Relaxed crystal structures

AgSe (F-43m), relaxed in r2SCAN:
{"group": "F-43m", "cell": {"a": 5.908}, "sites": [["Ag", "4a", 0, 0, 0], ["Se", "4c", 0.25, 0.25, 0.25]]}

NiSe (P63/mmc), relaxed in r2SCAN:
{"group": "P6_3/mmc", "cell": {"a": 3.68, "c": 5.504}, "sites": [["Ni", "2a", 0, 0, 0], ["Se", "2c", "1/3", "2/3", 0.25]]}

BiSe (Fm-3m), relaxed in r2SCAN:
{"group": "Fm-3m", "cell": {"a": 6.126}, "sites": [["Bi", "4a", 0, 0, 0], ["Se", "4b", 0.5, 0.5, 0.5]]}

TlSe (Fm-3m), relaxed in r2SCAN:
{"group": "Fm-3m", "cell": {"a": 6.015}, "sites": [["Tl", "4a", 0, 0, 0], ["Se", "4b", 0.5, 0.5, 0.5]]}

TlSe (I4/mmm), relaxed in r2SCAN:
{"group": "I4/mmm", "cell": {"a": 4.161, "c": 6.342}, "sites": [["Tl", "2a", 0, 0, 0], ["Se", "2b", 0, 0, 0.5]]}

LuSe (P-6m2), relaxed in PBEsol:
{"group": "P-6m2", "cell": {"a": 3.712, "c": 3.67}, "sites": [["Lu", "1a", 0, 0, 0], ["Se", "1d", "1/3", "2/3", 0.5]]}
